Relaxed crystal structures

V2GeC (P63/mmc), relaxed in r2SCAN:
{"group": "P6_3/mmc", "cell": {"a": 3.001, "c": 12.032}, "sites": [["V", "4f", "1/3", "2/3", 0.5888], ["Ge", "2c", "1/3", "2/3", 0.25], ["C", "2a", 0, 0, 0]]}

NbC (P63/mmc), relaxed in r2SCAN:
{"group": "P6_3/mmc", "cell": {"a": 3.15, "c": 10.72}, "sites": [["Nb", "4f", "1/3", "2/3", 0.6155], ["C", "2c", "1/3", "2/3", 0.25], ["C", "2a", 0, 0, 0]]}

VC (P63/mmc), relaxed in r2SCAN:
{"group": "P6_3/mmc", "cell": {"a": 2.91, "c": 9.856}, "sites": [["V", "4f", "1/3", "2/3", 0.6155], ["C", "2c", "1/3", "2/3", 0.25], ["C", "2a", 0, 0, 0]]}

V2CN (P63/mmc), relaxed in r2SCAN:
{"group": "P6_3/mmc", "cell": {"a": 2.896, "c": 9.77}, "sites": [["V", "4f", "1/3", "2/3", 0.6171], ["C", "2c", "1/3", "2/3", 0.25], ["N", "2a", 0, 0, 0]]}

Ti2CO (P63/mmc), relaxed in r2SCAN:
{"group": "P6_3/mmc", "cell": {"a": 3, "c": 10.313}, "sites": [["Ti", "4f", "1/3", "2/3", 0.6119], ["O", "2c", "1/3", "2/3", 0.25], ["C", "2a", 0, 0, 0]]}

Ti2CO (R-3m), relaxed in r2SCAN:
{"group": "R-3m", "cell": {"a": 3.026, "c": 15.121}, "sites": [["Ti", "6c", 0, 0, 0.2575], ["C", "3a", 0, 0, 0], ["O", "3b", 0, 0, 0.5]]}

VCrC2 (P63/mmc), relaxed in r2SCAN:
{"group": "P6_3/mmc", "cell": {"a": 2.917, "c": 9.459}, "sites": [["C", "4f", "1/3", "2/3", 0.6262], ["Cr", "2c", "1/3", "2/3", 0.25], ["V", "2a", 0, 0, 0]]}

Ti2CN (P63/mmc), relaxed in r2SCAN:
{"group": "P6_3/mmc", "cell": {"a": 3.003, "c": 10.227}, "sites": [["Ti", "4f", "1/3", "2/3", 0.619], ["N", "2c", "1/3", "2/3", 0.25], ["C", "2a", 0, 0, 0]]}
